Relaxed structures from a DFT study of N2 adsorbed on bare monoclinic HfO2(-111)

They can include metastable forms and reference structures, such as a clean host or a free molecule. Learned potentials proposed many of the starting structures, and made any amorphous part.

A slab (Hf36N2O72), relaxed in r2SCAN+rVV10 with the first 36 atoms held:
110
Lattice="11.8704 0 0 -4.9449 11.0328 0 0 0 26" pbc="T T F"
O 7.925 3.174 5
O 2.319 6.852 5
O -3.286 10.529 5
O 10.59 0.415 5.448
O 4.985 4.093 5.448
O -0.62 7.771 5.448
O 4.385 0.5 5.553
O -1.22 4.177 5.553
O 5.045 7.855 5.553
O 8.164 0.628 5.949
Hf 9.442 2.306 5.904
O 2.559 4.306 5.949
Hf 3.837 5.984 5.904
O -3.046 7.983 5.949
Hf -1.768 9.662 5.904
O 1.771 1.988 6.135
O 8.036 5.665 6.135
O 2.431 9.343 6.135
Hf 3.791 2.556 6.16
Hf -1.815 6.234 6.16
Hf 4.451 9.911 6.16
Hf 6.25 0.095 6.445
Hf 0.579 0.316 6.425
Hf 0.645 3.773 6.445
Hf 6.844 3.994 6.425
Hf 6.91 7.45 6.445
Hf 1.239 7.671 6.425
O 5.826 2.099 6.943
O 0.221 5.776 6.943
O 6.486 9.454 6.943
O -0.571 2.208 7.154
O 5.695 5.886 7.154
O 0.089 9.564 7.154
O 8.513 3.061 7.492
O 2.908 6.738 7.492
O -2.697 10.416 7.492
O 3.737 2.892 8.131
O -1.867 6.572 8.13
O 4.396 10.25 8.133
O 6.639 0.181 8.498
O 1.032 3.859 8.496
O 7.295 7.537 8.496
O 0.226 0.264 8.733
O 6.49 3.939 8.734
O 0.886 7.618 8.734
Hf 5.488 2.022 9.032
Hf -0.119 5.701 9.032
Hf 6.141 9.383 9.039
O 4.215 0.431 9.195
O -1.392 4.109 9.192
O 4.873 7.784 9.195
Hf -0.288 2.24 9.273
Hf 5.979 5.918 9.272
Hf 0.375 9.596 9.274
Hf 8.539 3.54 9.498
Hf 2.934 7.216 9.5
Hf -2.671 10.894 9.499
O 9.644 1.672 9.582
O 4.037 5.347 9.577
O -1.566 9.025 9.578
Hf 2.767 3.754 9.741
Hf -2.839 7.432 9.738
Hf 8.38 0.073 9.753
O 1.761 1.839 10.043
O 8.026 5.518 10.037
O 2.421 9.194 10.047
O 7.222 1.916 10.279
O 1.614 5.594 10.278
O -3.987 9.273 10.274
O 4.514 2.882 10.645
O -1.091 6.559 10.645
O 5.174 10.234 10.654
O -0.258 2.734 11.279
O 6.005 6.398 11.28
O 0.4 10.079 11.282
O 8.819 3.58 11.616
O 3.216 7.243 11.617
O -2.381 10.927 11.618
O 8.037 0.004 11.848
O 2.426 3.682 11.832
O -3.179 7.358 11.828
Hf 1.408 1.786 12.342
Hf 7.603 2.014 12.327
Hf 7.673 5.465 12.346
Hf 2.002 5.684 12.329
Hf 2.068 9.139 12.346
Hf -3.603 9.361 12.321
O 0.218 0.115 12.601
Hf 4.459 3.223 12.615
O 6.477 3.795 12.635
Hf -1.144 6.902 12.614
O 0.874 7.47 12.631
Hf 5.119 10.578 12.653
O 5.691 1.477 12.838
O 0.091 5.154 12.844
O 6.358 8.828 12.84
Hf -1.194 3.478 12.866
Hf 5.074 7.148 12.868
Hf -0.53 10.83 12.87
O 9.459 1.631 13.226
O 3.865 5.28 13.226
O -1.741 8.958 13.224
O 3.262 1.685 13.328
O -2.339 5.365 13.326
O 3.921 9.021 13.327
O 0.314 2.587 13.774
O 6.591 6.28 13.774
O 0.986 9.957 13.775
N 5.643 10.795 15.118
N 5.915 10.962 16.162

A slab (Hf36N2O72), relaxed in r2SCAN+rVV10 with the first 36 atoms held:
110
Lattice="11.8704 0 0 -4.9449 11.0328 0 0 0 26" pbc="T T F"
O 7.925 3.174 5
O 2.319 6.852 5
O -3.286 10.529 5
O 10.59 0.415 5.448
O 4.985 4.093 5.448
O -0.62 7.771 5.448
O 4.385 0.5 5.553
O -1.22 4.177 5.553
O 5.045 7.855 5.553
O 8.164 0.628 5.949
Hf 9.442 2.306 5.904
O 2.559 4.306 5.949
Hf 3.837 5.984 5.904
O -3.046 7.983 5.949
Hf -1.768 9.662 5.904
O 1.771 1.988 6.135
O 8.036 5.665 6.135
O 2.431 9.343 6.135
Hf 3.791 2.556 6.16
Hf -1.815 6.234 6.16
Hf 4.451 9.911 6.16
Hf 6.25 0.095 6.445
Hf 0.579 0.316 6.425
Hf 0.645 3.773 6.445
Hf 6.844 3.994 6.425
Hf 6.91 7.45 6.445
Hf 1.239 7.671 6.425
O 5.826 2.099 6.943
O 0.221 5.776 6.943
O 6.486 9.454 6.943
O -0.571 2.208 7.154
O 5.695 5.886 7.154
O 0.089 9.564 7.154
O 8.513 3.061 7.492
O 2.908 6.738 7.492
O -2.697 10.416 7.492
O 3.734 2.885 8.133
O -1.871 6.569 8.132
O 4.394 10.241 8.129
O 6.632 0.182 8.495
O 1.031 3.855 8.498
O 7.296 7.534 8.498
O 0.226 0.261 8.731
O 6.492 3.939 8.732
O 0.886 7.616 8.732
Hf 5.484 2.021 9.033
Hf -0.121 5.701 9.031
Hf 6.151 9.378 9.035
O 4.213 0.428 9.213
O -1.388 4.107 9.207
O 4.88 7.783 9.218
Hf -0.287 2.236 9.274
Hf 5.979 5.912 9.275
Hf 0.374 9.592 9.272
Hf 8.539 3.54 9.499
Hf 2.934 7.212 9.498
Hf -2.676 10.884 9.505
O 9.638 1.675 9.566
O 4.032 5.343 9.562
O -1.565 9.023 9.575
Hf 8.37 0.08 9.736
Hf 2.765 3.75 9.743
Hf -2.843 7.435 9.75
O 1.761 1.83 10.049
O 8.03 5.518 10.046
O 2.426 9.19 10.039
O 7.22 1.92 10.278
O 1.615 5.593 10.278
O -3.987 9.274 10.285
O 4.522 2.893 10.647
O -1.09 6.565 10.641
O 5.176 10.268 10.624
O -0.271 2.688 11.291
O 5.984 6.326 11.291
O 0.409 10.066 11.28
O 8.817 3.571 11.621
O 3.218 7.24 11.62
O -2.404 10.911 11.638
O 2.422 3.668 11.832
O -3.184 7.354 11.844
O 3.087 11.031 11.828
Hf 7.609 2.005 12.332
Hf 2.004 5.672 12.33
Hf 1.404 1.772 12.356
Hf 7.673 5.456 12.358
Hf 2.072 9.132 12.351
Hf -3.601 9.353 12.371
Hf 4.463 3.215 12.618
Hf -1.134 6.89 12.609
O 0.887 7.457 12.648
Hf 5.113 10.566 12.595
O 0.21 0.095 12.686
O 6.488 3.784 12.685
O 6.307 8.804 12.688
O 5.693 1.466 12.815
O 0.09 5.137 12.82
Hf -1.194 3.462 12.875
Hf 5.065 7.14 12.857
Hf -0.52 10.819 12.862
O 9.467 1.602 13.227
O 3.861 5.266 13.23
O -1.676 8.931 13.188
O 3.268 1.676 13.329
O -2.335 5.356 13.335
O 3.924 9.038 13.339
O 0.327 2.599 13.781
O 6.603 6.317 13.78
O 0.997 9.96 13.775
N -3.878 9.136 14.911
N 7.856 8.927 15.974
